Relaxed point defects in AgNa3Y4S2Se6 (R-3m)

Each is one defect in a periodic cell, named by the atoms that it adds and removes. Nearby atoms may have rearranged, and its site needn't be the most stable one. Unless it was free, the lattice is the bulk crystal's, which may come from another functional.

S in place of one Y atom (Ag4Na12S9Se24Y15, charge -2, atomic moments summing to 0.7 μB), loosely relaxed in r2SCAN:
64
Lattice="-8.1806 -4.7231 6.7785 0 9.4462 6.7785 -8.1806 4.7231 -6.7785" pbc="T T T"
Se -8.179 7.045 -5.059
S -8.178 4.699 -1.979
Na -10.188 3.52 0.008
Na -6.17 3.52 0.01
Na -8.179 6.989 0.039
Na -10.238 10.547 0.005
Na -6.114 10.55 0.003
Ag -8.186 14.088 -0.036
Ag -8.176 0.176 0.788
Se -10.573 6.025 1.446
Se -5.781 6.026 1.443
Se -10.223 12.955 1.737
Se -6.136 12.956 1.734
Se -10.257 -1.237 1.775
Se -6.099 -1.237 1.774
Se -14.355 5.89 1.766
Se -2.004 5.891 1.766
Se -12.262 9.412 1.814
Se -4.092 9.415 1.815
S -12.274 2.321 1.901
S -4.084 2.321 1.903
Se -8.179 2.52 1.861
S -8.176 9.46 1.9
Y -12.217 4.696 3.345
Y -4.139 4.697 3.348
Y -14.311 1.144 3.355
Y -2.046 1.146 3.356
Y -10.19 1.231 3.373
Y -6.168 1.232 3.375
Y -10.114 8.113 3.373
Y -6.239 8.114 3.374
Y -14.291 8.218 3.396
Y -2.063 8.215 3.398
Y -12.231 11.735 3.396
Y -4.128 11.737 3.393
Y -8.178 11.758 3.386
S -8.175 6.204 3.637
S -8.179 -0.037 4.818
S -12.241 7.025 4.844
S -4.113 7.025 4.846
Se -12.27 -0.065 4.944
Se -4.087 -0.065 4.944
Se -14.345 3.52 4.939
Se -2.013 3.519 4.939
Se -10.215 10.596 4.984
Se -6.14 10.598 4.984
Se -10.347 3.464 5.069
Se -6.009 3.463 5.073
Se -8.176 7.453 5.517
Ag -12.225 2.332 6.528
Ag -4.136 2.333 6.54
Na -8.18 2.407 6.714
Na -12.238 9.405 6.746
Na -4.119 9.409 6.745
Na -10.239 -1.18 6.76
Na -6.12 -1.18 6.76
Na -10.262 5.792 6.773
Na -6.093 5.792 6.774
S -8.179 4.686 8.745
Y -8.18 -0.023 10.121
Y -8.176 7.053 10.155
Se -8.176 2.318 11.802
Se -10.217 5.867 11.794
Se -6.139 5.866 11.796

S in place of one Y atom (Ag4Na12S9Se24Y15, charge -4, atomic moments summing to 0.7 μB), loosely relaxed in r2SCAN:
64
Lattice="-8.1806 -4.7231 6.7785 0 9.4462 6.7785 -8.1806 4.7231 -6.7785" pbc="T T T"
Se -10.186 3.564 -5.05
Se -6.114 3.554 -5.041
Se -8.159 7.104 -5.045
Y -8.149 2.364 -3.391
Y -10.201 5.926 -3.399
S -8.16 4.731 -1.972
Ag -16.283 0.047 0.024
Na -12.176 0.038 0.022
Na -4.122 0.023 0.009
Na -14.237 3.622 0.023
Na -6.153 3.574 0.045
Na -8.163 7.048 0.045
Na -10.222 10.583 0.01
Na -10.078 3.633 0.224
Ag -4.326 6.967 0.581
Se -8.061 1.872 1.399
Se -10.598 6.261 1.401
Se -10.208 -1.184 1.824
Se -6.087 -1.233 1.808
Se -14.307 5.927 1.833
Se -12.299 9.521 1.809
S -12.303 2.347 1.884
S -4.048 2.384 1.918
Se -6.231 5.842 1.875
Se -1.991 5.907 1.862
S -8.142 9.468 1.924
Se -4.068 9.492 1.862
Y -4.077 -2.351 3.373
Y -12.213 -2.297 3.389
Y -8.163 -2.298 3.397
Y -14.266 1.214 3.386
Y -6.165 1.259 3.352
Y -10.119 1.444 3.406
S -9.411 4.003 3.434
Y -16.283 4.74 3.393
Y -11.991 4.688 3.406
Y -4.146 4.723 3.41
Y -10.182 8.207 3.355
Y -6.166 8.206 3.413
Y -14.257 8.257 3.403
S -8.137 0.049 4.878
Se -4.05 -0.023 4.93
Se -1.964 3.571 4.938
S -12.213 7.103 4.881
S -4.061 7.099 4.869
Se -10.235 10.679 4.935
Se -6.062 10.675 4.937
Se -12.281 -0.012 4.968
Se -14.328 3.543 4.967
Se -6.088 3.521 5.03
Se -8.183 7.141 5.036
Se -10.809 3.213 5.599
Ag -4.188 2.432 6.434
Ag -8.147 9.361 6.403
Na -8.18 2.447 6.734
Na -10.17 5.872 6.732
Na -6.177 5.881 6.739
Na -10.218 -1.086 6.756
Na -14.233 5.863 6.757
S -8.157 4.742 8.768
Y -10.199 3.563 10.196
Se -8.147 2.383 11.83
Se -10.188 5.925 11.83
Se -6.119 5.921 11.821

Se in place of one Na atom (Ag4Na11S8Se25Y16, charge +1), loosely relaxed in r2SCAN:
64
Lattice="-8.1806 -4.7231 6.7785 0 9.4462 6.7785 -8.1806 4.7231 -6.7785" pbc="T T T"
Se -10.186 3.549 -5.016
Se -8.177 7.105 -5.007
Y -8.251 2.331 -3.305
Y -6.138 6.005 -3.321
S -8.155 4.717 -1.953
Ag -8.121 0.209 -0.283
Na -4.098 0.006 0.02
Na -6.124 3.545 0.01
Na -2.06 3.547 0.008
Na -8.21 7.065 0.018
Na -14.245 3.498 0.05
Na -10.31 3.504 0.055
Na -6.291 10.528 0.103
Ag -12.285 7.135 0.185
Se -14.407 -1.011 1.681
Se -10.132 -1.009 1.681
Se -6.19 -1.168 1.762
Se -8.19 2.384 1.774
Se -14.305 5.918 1.801
Se -10.251 5.921 1.796
Se -6.123 5.915 1.761
Se -2.067 5.917 1.759
Se -4.092 9.374 1.751
Se -12.273 9.473 1.769
S -4.095 2.358 1.932
S -12.275 2.414 2.031
S -8.17 9.471 1.961
Y -4.115 -2.333 3.389
Y -6.142 1.186 3.391
Y -2.047 1.192 3.389
Y -12.276 4.698 3.408
Y -8.152 4.744 3.375
Y -4.093 4.708 3.397
Y -0.042 4.74 3.373
Y -6.123 8.239 3.41
Y -2.062 8.238 3.412
Y -10.194 8.308 3.363
Y -8.11 -2.392 3.477
Y -10.23 1.283 3.459
S -8.215 -0.001 4.832
S -12.275 7.115 4.803
Se -12.274 -0.068 4.935
S -4.095 7.079 4.868
Se -4.092 0.013 5.007
Se -6.143 3.544 5.015
Se -2.047 3.542 5.018
Se -8.189 7.101 5.022
Se -10.262 10.638 5.014
Se -6.079 10.67 4.955
Se -14.347 3.592 5.059
Se -10.205 3.592 5.059
Ag -12.279 2.249 6.426
Ag -0.202 9.557 6.617
Na -8.158 2.344 6.795
Na -6.115 5.922 6.766
Na -2.075 5.92 6.761
Na -10.075 5.802 6.88
Se -12.266 8.188 7.163
S -8.204 4.746 8.738
Y -12.274 7.026 10.025
Y -6.177 3.593 10.142
Se -10.286 5.948 11.731
Se -8.176 2.374 11.801
Se -6.124 5.903 11.803

Se in place of one Na atom (Ag4Na11S8Se25Y16, charge +3), loosely relaxed in r2SCAN:
64
Lattice="-8.1806 -4.7231 6.7785 0 9.4462 6.7785 -8.1806 4.7231 -6.7785" pbc="T T T"
Se -10.189 3.491 -4.998
Se -8.156 7.089 -5.024
Y -12.23 2.38 -3.406
Y -6.139 5.935 -3.36
Y -8.278 2.294 -3.277
S -8.136 4.684 -2.003
Na -4.066 0.016 -0.008
Na -10.218 3.585 0.023
Na -6.098 3.558 0.021
Na -2.054 3.556 0.008
Na -8.184 7.074 0.007
Ag -7.884 0.07 0.057
Ag -0.372 0.074 0.061
Na -6.263 10.486 0.058
Ag -4.083 6.952 0.208
Se -10.288 -1.13 1.665
Se -6.112 -1.228 1.793
S -12.273 2.281 1.848
Se -8.18 2.368 1.762
Se -14.252 5.929 1.823
Se -6.157 5.908 1.77
Se -2.014 5.907 1.765
Se -12.268 9.426 1.84
Se -4.091 9.472 1.768
S -4.071 2.357 1.93
Se -10.296 5.948 1.852
S -8.175 9.486 1.978
Y -12.271 4.489 3.243
Y -12.235 -2.366 3.399
Y -10.206 1.189 3.403
Y -6.111 1.202 3.378
Y -2.036 1.194 3.372
Y -16.343 4.737 3.399
Y -8.193 4.738 3.405
Y -4.086 4.721 3.381
Y -6.105 8.242 3.404
Y -2.057 8.248 3.393
Y -10.145 8.302 3.375
S -8.172 -0.047 4.786
S -4.074 7.086 4.848
Se -12.273 -0.004 4.979
Se -4.077 -0.021 5.006
Se -14.269 3.549 4.995
Se -10.271 3.547 4.996
Se -6.149 3.542 5.017
Se -2.013 3.537 5.01
Se -8.184 7.111 5.041
Se -6.12 10.675 4.973
Se -10.26 10.613 5.096
S -12.331 7.449 5.212
Se -14.178 10.516 5.23
Ag -4.082 2.421 6.495
Se -12.545 9.215 6.575
Na -6.073 5.898 6.75
Na -2.081 5.887 6.747
Na -6.169 -1.093 6.772
Na -8.179 2.338 6.756
Na -10.144 5.818 6.82
Se -14.167 8.374 8.289
S -8.172 4.769 8.729
Y -8.304 7.177 10.005
Y -6.225 3.555 10.081
Se -10.173 5.95 11.746
Se -8.158 2.395 11.803

Se in place of one Na atom (Ag4Na11S8Se25Y16, charge -1), loosely relaxed in r2SCAN:
64
Lattice="-8.1806 -4.7231 6.7785 0 9.4462 6.7785 -8.1806 4.7231 -6.7785" pbc="T T T"
Se -10.289 3.537 -4.958
Y -12.275 2.374 -3.372
Y -10.191 5.908 -3.378
Y -8.331 2.282 -3.199
S -8.14 4.728 -1.929
Na -4.102 0.03 0.045
Na -14.247 3.537 0.025
Na -6.117 3.603 -0.007
Na -8.143 7.038 -0.025
Na -10.189 10.619 0.041
Na -10.262 3.522 0.052
Ag -12.23 7.038 0.085
Se -12.986 -0.817 1.23
Se -7.163 13.131 1.438
Se -0.023 2.409 1.736
Se -9.998 -1.143 1.772
Se -6.123 -1.144 1.778
Se -8.131 2.38 1.768
Se -14.292 5.915 1.758
Se -10.181 5.919 1.78
Se -6.094 5.93 1.787
Se -2.061 5.919 1.76
Se -12.25 9.442 1.782
Se -4.077 9.429 1.766
S -4.07 2.384 1.956
S -12.184 2.496 1.968
S -8.197 9.428 2.013
Y -14.256 1.07 3.148
Y -16.334 4.679 3.343
Y -8.124 -2.35 3.448
Y -10.198 1.199 3.364
Y -6.109 1.199 3.412
Y -12.256 4.724 3.423
Y -8.141 4.724 3.378
Y -4.067 4.726 3.415
Y -10.238 8.245 3.445
Y -14.28 8.256 3.413
Y -6.124 8.279 3.4
S -12.261 7.045 4.813
S -8.15 0.031 4.876
S -4.068 7.11 4.859
Se -12.268 -0.007 4.968
Se -4.067 0.026 5.03
Se -14.315 3.463 4.96
Se -2.02 3.547 5.023
Se -10.161 3.558 5.036
Se -6.11 3.562 5.033
Se -8.142 7.067 5.039
Se -14.23 10.657 5
Se -6.076 10.701 4.962
Se -10.344 10.582 5.112
Ag -12.227 2.373 6.517
Ag -8.227 9.469 6.453
Na -10.232 -1.137 6.787
Na -8.154 2.349 6.794
Na -14.256 5.927 6.766
Na -6.114 5.913 6.824
Na -10.255 5.975 6.782
S -8.153 4.726 8.757
Y -12.14 7.085 10.12
Y -10.202 3.528 10.156
Se -8.18 2.268 11.729
Se -10.255 5.928 11.812
Ag -8.169 4.757 12.81

Se in place of one Na atom (Ag4Na11S8Se25Y16, charge -3), loosely relaxed in r2SCAN:
64
Lattice="-8.1806 -4.7231 6.7785 0 9.4462 6.7785 -8.1806 4.7231 -6.7785" pbc="T T T"
Se -10.058 3.546 -5.006
Se -8.09 7.052 -4.973
Se -6.111 3.425 -4.405
Y -10.156 5.906 -3.378
Y -6.072 5.875 -3.264
Y -4.03 2.333 -3.206
Y -8.175 2.307 -3.133
S -8.214 4.77 -1.794
Ag -8.467 0.004 0.039
Ag -0.207 0.111 0.039
Na -10.278 3.503 0.009
Na -6.068 3.539 0.006
Na -8.144 7.112 -0.001
Na -10.194 10.594 0.024
Na -14.133 3.444 0.087
Na -6.203 10.764 0.09
Ag -12.226 7.031 0.212
Se -6.088 -1.055 1.524
Se -10.371 -1.124 1.725
Se -8.151 2.401 1.736
Se -10.144 5.888 1.713
Se -14.284 5.947 1.789
Se -6.095 5.911 1.762
Se -12.254 9.435 1.782
Se -4.099 9.481 1.786
S -4.014 2.36 1.9
S -12.261 2.375 2.012
S -8.139 9.462 1.999
Y -10.212 1.188 3.343
Y -6.096 1.159 3.328
Y -4.034 4.714 3.35
Y -12.239 4.732 3.357
Y -8.14 4.733 3.381
Y -10.211 8.263 3.4
Y -6.1 8.263 3.416
Y -14.297 8.408 3.742
Se -6.134 -2.978 4.653
S -8.161 0.065 4.746
S -12.068 6.951 4.728
S -4.045 7.056 4.801
Se -0.189 6.919 4.877
Se -4.042 0.066 4.973
Se -6.078 3.529 4.956
Se -2.027 3.535 4.991
Se -10.154 3.553 5.001
Se -8.137 7.059 5.01
Se -10.341 10.596 5.047
Se -12.148 0.041 5.127
Se -14.288 3.593 5.062
Se -6.079 10.498 5.165
Se -14.15 8.809 6.378
Na -10.038 -1.197 6.716
Ag -12.185 2.483 6.704
Na -10.302 5.982 6.739
Na -3.91 9.417 6.742
Na -8.098 2.373 6.769
Na -6.1 5.847 6.774
Se -10.213 1.148 8.447
S -8.152 4.713 8.667
Y -8.178 7.18 9.901
Y -4.042 7.176 10.013
Y -8.136 -0.015 10.104
Y -10.175 3.523 10.065
Se -10.074 5.875 11.749

Se in place of one Na atom (Ag4Na11S8Se25Y16, charge +2, atomic moments summing to 0.7 μB), loosely relaxed in r2SCAN:
64
Lattice="-8.1806 -4.7231 6.7785 0 9.4462 6.7785 -8.1806 4.7231 -6.7785" pbc="T T T"
Se -10.203 3.544 -5.004
Se -6.14 3.569 -4.976
Se -8.157 7.109 -4.987
Y -8.147 2.378 -3.354
Y -10.215 5.929 -3.364
Y -4.107 2.366 -3.344
Y -6.151 5.908 -3.324
Y -8.164 9.466 -3.349
S -8.183 4.735 -1.91
Na -4.075 0.009 -0.005
Na -10.209 3.543 0.009
Na -6.114 3.534 0.026
Na -2.048 3.545 0.01
Na -8.176 7.077 0.01
Ag -8.133 0 0.144
Ag -0.276 0.151 0.139
Na -6.225 10.591 0.063
Ag -4.099 7.085 0.232
Se -10.315 -1.146 1.692
Se -6.107 -1.234 1.808
Se -8.181 2.358 1.784
Se -14.269 5.893 1.776
Se -10.295 5.941 1.834
Se -6.148 5.897 1.783
Se -2.015 5.898 1.772
Se -12.252 9.447 1.787
Se -4.082 9.488 1.766
S -12.285 2.288 1.894
S -8.126 9.478 1.919
S -4.074 2.349 1.956
Y -12.273 4.505 3.273
Y -10.094 8.349 3.307
Y -10.223 1.177 3.397
Y -6.117 1.183 3.394
Y -8.196 4.734 3.411
Y -4.086 4.715 3.386
Y -6.098 8.259 3.395
Y -2.056 8.256 3.379
Y -12.172 11.826 3.36
S -8.167 -0.06 4.817
S -4.063 7.085 4.84
Se -12.255 0.013 5.026
Se -4.084 -0.041 5.022
Se -10.263 3.545 5.011
Se -6.145 3.54 5.023
Se -14.275 3.578 5.029
Se -2.021 3.567 5.035
Se -8.185 7.118 5.018
S -12.291 7.357 4.999
Se -10.16 10.646 5.011
Se -6.126 10.615 5.038
Se -14.189 10.491 5.159
Se -12.604 9.124 6.309
Ag -4.071 2.352 6.529
Na -8.185 2.285 6.725
Na -6.068 5.935 6.726
Na -2.046 5.942 6.744
Na -6.144 -1.148 6.798
Na -10.154 5.851 6.797
S -8.183 4.766 8.686
Y -6.217 3.539 9.984
Y -8.324 7.174 10.008
Se -8.13 2.427 11.771
Se -10.161 5.918 11.767

Se in place of one Na atom (Ag4Na11S8Se25Y16, charge -2, atomic moments summing to 0.6 μB), loosely relaxed in r2SCAN:
64
Lattice="-8.1806 -4.7231 6.7785 0 9.4462 6.7785 -8.1806 4.7231 -6.7785" pbc="T T T"
Se -10.075 3.534 -5.021
Se -8.144 7.137 -4.967
Se -6.117 3.298 -4.651
Y -10.155 5.904 -3.374
Y -4.035 2.307 -3.28
Y -8.18 2.272 -3.194
S -8.15 4.738 -1.887
Ag -8.445 0.031 0.045
Na -10.267 3.51 0.009
Na -6.062 3.546 -0.002
Na -8.137 7.074 0.012
Na -10.192 10.568 0.038
Ag -0.384 0.223 0.096
Na -14.172 3.457 0.056
Ag -12.214 7.032 0.185
Se -6.084 -1.078 1.569
Se -10.373 -1.129 1.677
Se -8.143 2.399 1.732
Se -2.01 5.881 1.732
Se -10.162 5.89 1.766
Se -6.088 5.896 1.78
Se -14.282 5.975 1.832
Se -12.258 9.405 1.809
Se -4.071 9.423 1.786
S -4.009 2.361 1.913
S -12.235 2.413 1.983
S -8.147 9.411 2.005
Y -14.26 1.127 3.337
Y -10.209 1.181 3.324
Y -6.096 1.166 3.328
Y -16.302 4.729 3.397
Y -12.249 4.723 3.391
Y -8.131 4.714 3.398
Y -4.035 4.708 3.376
Y -6.095 8.244 3.429
Y -10.208 8.258 3.444
Y -14.273 8.384 3.736
Se -6.13 -3.074 4.605
S -8.162 0.027 4.737
S -12.158 6.98 4.827
S -4.022 7.054 4.832
Se -12.211 0.02 5.03
Se -4.047 0.037 4.971
Se -14.282 3.513 5.032
Se -10.161 3.529 5.01
Se -6.073 3.514 4.981
Se -2.019 3.528 5.021
Se -8.138 7.044 5.033
Se -0.075 6.985 4.987
Se -10.328 10.601 5.048
Se -6.082 10.528 5.128
Se -14.178 9.348 6.54
Na -10.109 -1.161 6.714
Ag -12.185 2.424 6.715
Na -3.946 9.442 6.749
Na -8.104 2.363 6.784
Na -6.094 5.842 6.789
Na -10.259 5.921 6.755
Na -14.241 6.014 6.772
S -8.125 4.683 8.701
Y -8.224 7.184 9.884
Y -3.998 7.166 10.003
Y -10.163 3.523 10.12
Se -10.1 5.908 11.725

Se in place of one Ag atom (Ag3Na12S8Se25Y16, charge +1, atomic moments summing to 1.4 μB), relaxed in r2SCAN:
64
Lattice="-8.1806 -4.7231 6.7785 0 9.4462 6.7785 -8.1806 4.7231 -6.7785" pbc="T T T"
Se -6.199 3.568 -4.979
Se -10.18 3.484 -4.857
Se -8.171 7.08 -4.946
Y -12.349 2.304 -3.3
Y -6.112 5.91 -3.332
Y -10.205 5.95 -3.252
Y -8.085 2.317 -3.25
S -8.153 4.719 -1.87
Ag -8.253 -0.009 0.019
Na -14.32 3.49 0.002
Na -10.218 3.544 0.029
Na -6.094 3.543 0.03
Na -8.15 7.109 0.039
Na -10.184 10.615 -0.005
Ag -12.29 7.07 0.053
Se -10.234 -1.186 1.741
Se -6.053 -1.16 1.719
Se -14.31 5.877 1.745
Se -2.031 5.871 1.718
Se -4.086 9.47 1.739
Se -8.152 2.357 1.76
Se -10.207 5.91 1.768
Se -6.106 5.901 1.771
Se -12.235 9.473 1.758
S -4.017 2.335 1.961
S -12.269 2.352 1.956
S -8.15 9.476 1.978
Y -12.349 -2.301 3.302
Y -10.205 1.184 3.38
Y -6.104 1.192 3.39
Y -16.349 4.722 3.389
Y -12.254 4.722 3.386
Y -8.165 4.722 3.39
Y -4.069 4.721 3.385
Y -10.202 8.263 3.391
Y -6.106 8.256 3.379
S -8.149 -0.029 4.788
S -12.268 7.096 4.813
S -4.018 7.111 4.805
Se -12.234 -0.022 5.017
Se -4.086 -0.021 5.032
Se -10.209 3.534 5.005
Se -6.102 3.541 5.003
Se -14.306 3.566 5.029
Se -8.151 7.093 5.014
Se -10.231 10.631 5.03
Se -2.031 3.574 5.055
Se -6.053 10.603 5.052
Na -8.15 2.336 6.732
Na -10.217 5.902 6.74
Na -6.093 5.899 6.739
Na -10.182 -1.165 6.775
Ag -12.288 2.395 6.771
Na -14.319 5.959 6.769
Na -12.343 9.445 6.776
Na -4.101 9.446 6.776
Se -1.003 9.443 6.779
S -8.152 4.727 8.639
Y -10.203 3.498 10.023
Y -8.088 7.128 10.021
Y -6.114 3.535 10.103
Se -10.181 5.961 11.629
Se -8.171 2.368 11.719
Se -6.199 5.877 11.754

Se in place of one Ag atom (Ag3Na12S8Se25Y16, charge +2, atomic moments summing to 0.7 μB), loosely relaxed in r2SCAN:
64
Lattice="-8.1806 -4.7231 6.7785 0 9.4462 6.7785 -8.1806 4.7231 -6.7785" pbc="T T T"
Se -10.115 3.59 -5.065
Se -8.161 6.966 -5.059
Se -6.138 3.547 -4.935
Y -4.099 2.368 -3.39
Y -8.162 2.344 -3.289
Y -10.229 5.903 -3.319
Y -6.103 5.896 -3.281
S -8.182 4.726 -1.88
Na -12.258 0.012 0.044
Na -4.088 0.006 -0.006
Na -10.221 3.541 0.031
Na -6.113 3.527 0.045
Na -2.046 3.535 -0.005
Na -14.297 3.578 0.022
Na -8.181 7.084 0.033
Na -10.256 10.597 0.018
Na -6.141 10.617 0.039
Se -10.257 -1.154 1.736
Se -4.135 9.465 1.735
Se -6.114 -1.221 1.8
Se -8.178 2.349 1.771
Se -14.341 5.896 1.769
Se -10.252 5.919 1.766
Se -6.125 5.908 1.766
Se -1.999 5.902 1.797
Se -12.278 9.476 1.771
S -4.061 2.346 1.976
S -12.295 2.361 1.981
S -8.194 9.474 1.973
Y -10.224 1.198 3.403
Y -6.137 1.184 3.393
Y -12.262 4.725 3.408
Y -8.177 4.725 3.384
Y -4.099 4.725 3.39
Y -10.222 8.259 3.407
Y -6.157 8.254 3.398
S -8.177 -0.027 4.825
S -12.326 7.117 4.825
S -4.069 7.098 4.819
Se -4.097 -0.069 5.004
Se -6.119 3.531 5.027
Se -14.365 3.597 5.014
Se -10.229 3.552 5.024
Se -1.991 3.585 5.001
Se -8.193 7.086 5.026
Se -10.297 10.644 5.009
Se -6.122 10.615 5.046
Se -12.251 -0.01 5.053
Se -16.154 9.327 6.492
Ag -12.294 2.349 6.738
Ag -4.046 2.336 6.692
Na -10.263 5.926 6.748
Ag -8.179 9.461 6.748
Na -8.185 2.367 6.755
Na -6.144 5.906 6.753
S -8.179 4.724 8.714
Y -8.165 -0.163 10.027
Y -6.097 3.518 10.044
Y -3.938 7.161 10.023
Y -10.313 3.583 10.064
Y -8.26 7.136 10.072
Se -10.265 5.923 11.731
Se -8.198 2.58 11.935
Se -6.32 5.801 11.94

Se in place of one Y atom (Ag4Na12S8Se25Y15, charge -1), loosely relaxed in r2SCAN:
64
Lattice="-8.1806 -4.7231 6.7785 0 9.4462 6.7785 -8.1806 4.7231 -6.7785" pbc="T T T"
Se -10.229 3.524 -5.024
Se -6.129 3.526 -5.028
Se -8.177 7.064 -5.035
S -8.18 4.715 -1.96
Na -14.309 3.535 -0.01
Na -10.184 3.49 0.018
Na -6.175 3.487 0.014
Na -2.048 3.536 -0.009
Na -8.183 7.038 -0.01
Ag -8.183 14.131 0.024
Ag -8.167 0.083 0.621
Se -10.515 6.003 1.516
Se -5.842 6.005 1.512
Se -10.256 -1.236 1.784
Se -6.096 -1.237 1.784
Se -8.179 2.424 1.81
Se -14.318 5.892 1.765
Se -2.044 5.895 1.761
Se -12.26 9.434 1.796
Se -4.093 9.438 1.802
S -12.275 2.334 1.928
S -4.084 2.333 1.924
S -8.179 9.491 1.887
Se -8.168 5.979 3.271
Y -10.157 8.211 3.338
Y -6.2 8.212 3.337
Y -14.307 1.153 3.371
Y -10.185 1.228 3.381
Y -6.173 1.229 3.379
Y -2.049 1.159 3.369
Y -12.234 4.675 3.415
Y -4.121 4.675 3.412
Y -14.293 8.238 3.399
Y -2.058 8.234 3.398
Y -12.244 11.749 3.413
Y -8.176 11.794 3.386
Y -4.114 11.759 3.409
S -8.176 -0.034 4.826
S -12.231 7.05 4.834
S -4.125 7.052 4.831
Se -12.283 -0.052 4.996
Se -4.073 -0.051 4.991
Se -14.35 3.529 4.981
Se -2.012 3.527 4.981
Se -10.202 10.591 4.985
Se -6.148 10.592 4.986
Se -10.333 3.467 5.084
Se -6.02 3.466 5.086
Se -8.178 7.316 5.348
Ag -12.205 2.281 6.564
Ag -4.177 2.27 6.593
Na -8.178 2.403 6.723
Na -10.248 5.799 6.781
Na -6.099 5.8 6.777
Na -14.299 5.876 6.777
Na -2.058 5.876 6.772
Na -12.236 9.407 6.754
Na -4.117 9.409 6.755
S -8.178 4.692 8.74
Y -8.185 -0.011 10.129
Y -8.176 7.053 10.168
Se -8.176 2.328 11.788
Se -10.22 5.868 11.804
Se -6.136 5.868 11.808

Se in place of one Y atom (Ag4Na12S8Se25Y15, charge -3), loosely relaxed in r2SCAN:
64
Lattice="-8.1806 -4.7231 6.7785 0 9.4462 6.7785 -8.1806 4.7231 -6.7785" pbc="T T T"
Se -10.22 3.567 -5.031
Se -6.143 3.566 -5.03
Se -8.181 7.108 -5.035
Y -8.181 2.377 -3.393
Y -8.184 9.447 -3.325
S -8.181 4.739 -1.979
Na -12.235 0.035 0.028
Na -4.127 0.03 0.02
Na -10.259 3.635 0.006
Na -6.111 3.633 0.007
Na -8.182 7.024 0.051
Ag -12.287 7.122 0.421
Ag -4.067 7.138 0.414
Se -8.2 1.882 1.207
Se -10.326 5.948 1.72
Se -6.027 5.961 1.708
Se -10.22 -1.172 1.787
Se -6.14 -1.176 1.786
S -12.253 2.412 1.908
S -4.109 2.407 1.905
Se -14.374 5.904 1.871
Se -1.993 5.901 1.869
Se -12.279 9.529 1.856
S -8.182 9.467 1.937
Se -4.081 9.536 1.857
Se -8.14 3.351 3.094
Y -12.231 -2.28 3.387
Y -8.182 -2.318 3.385
Y -4.126 -2.288 3.383
Y -14.288 1.221 3.379
Y -2.07 1.22 3.377
Y -10.125 1.347 3.393
Y -6.225 1.332 3.388
Y -12.21 4.728 3.438
Y -4.161 4.725 3.435
Y -10.198 8.188 3.373
Y -6.163 8.191 3.37
Y -14.314 8.286 3.417
Y -2.05 8.285 3.415
Se -12.269 0.021 4.948
S -8.179 -0.011 4.858
Se -4.09 0.018 4.948
Se -8.178 6.937 4.92
S -12.275 7.119 4.87
S -4.088 7.116 4.868
Se -10.22 -3.51 5.042
Se -6.139 -3.507 5.041
Se -14.37 3.535 4.992
Se -1.999 3.534 4.994
Se -10.264 10.666 4.976
Se -6.096 10.668 4.973
Se -10.617 3.406 5.342
Se -5.741 3.396 5.353
Ag -8.184 9.281 5.992
Na -8.185 2.48 6.699
Na -10.191 5.896 6.744
Na -6.17 5.892 6.744
Ag -8.175 -4.641 6.785
Na -10.233 -1.084 6.763
Na -6.129 -1.082 6.764
Na -14.285 5.876 6.785
Na -2.077 5.876 6.785
S -8.181 4.735 8.754
Se -8.182 2.402 11.853

Se in place of one Y atom (Ag4Na12S8Se25Y15, charge -5), loosely relaxed in r2SCAN:
64
Lattice="-8.1806 -4.7231 6.7785 0 9.4462 6.7785 -8.1806 4.7231 -6.7785" pbc="T T T"
Y -6.176 5.875 -3.448
S -8.221 4.697 -2.021
Na -10.211 3.552 0.011
Na -2.173 3.615 0.025
Na -6.139 10.468 0.032
Na -6.205 3.656 0.085
Na -8.11 6.958 0.096
Ag -8.301 0.253 0.327
Ag -12.068 6.855 0.303
Se -5.453 6.296 1.128
Se -0.047 2.342 1.694
Se -6.181 12.951 1.698
Se -6.169 -1.206 1.829
Se -8.21 2.354 1.768
Se -10.24 5.876 1.782
Se -2.015 5.908 1.837
Se -12.316 9.425 1.838
Se -4.07 9.47 1.839
Se -10.308 -1.234 1.852
S -12.313 2.341 1.875
S -4.163 2.35 1.889
Se -14.402 5.87 1.852
S -8.233 9.383 1.897
Y -2.114 1.187 3.348
Y -8.219 -2.36 3.388
Y -10.221 1.237 3.362
Y -6.19 1.272 3.43
Y -12.231 4.704 3.369
Y -0.082 4.695 3.391
Y -4.427 4.775 3.375
Y -6.262 7.93 3.376
Y -10.187 8.172 3.433
Y -2.11 8.227 3.411
Y -8.205 11.732 3.362
Y -4.159 11.744 3.401
Se -7.107 5.329 3.631
Se -4.061 -0.108 4.917
Se -12.323 -0.04 4.882
S -8.236 -0.015 4.853
Se -14.381 3.512 4.881
Se -2.047 3.492 4.941
Se -10.128 3.604 4.885
S -12.323 7.045 4.864
S -4.051 7.106 4.923
Se -10.315 10.702 4.923
Se -6.174 10.645 4.951
Se -0.015 7.054 5.059
Se -2.069 10.626 5.055
Se -8.35 7.711 5.446
Se -5.66 3.075 5.457
Ag -11.936 2.549 6.28
Na -6.369 5.763 6.485
Na -6.142 -1.117 6.742
Na -8.187 2.406 6.727
Na -2.142 5.796 6.745
Na -10.199 5.874 6.731
Na -12.234 9.406 6.746
Na -4.214 9.419 6.744
Ag -0.06 9.401 6.749
Se -2.071 8.244 8.479
S -8.208 4.71 8.757
Y -4.131 7.063 10.108
Y -6.164 3.513 10.178
Se -6.174 5.886 11.815
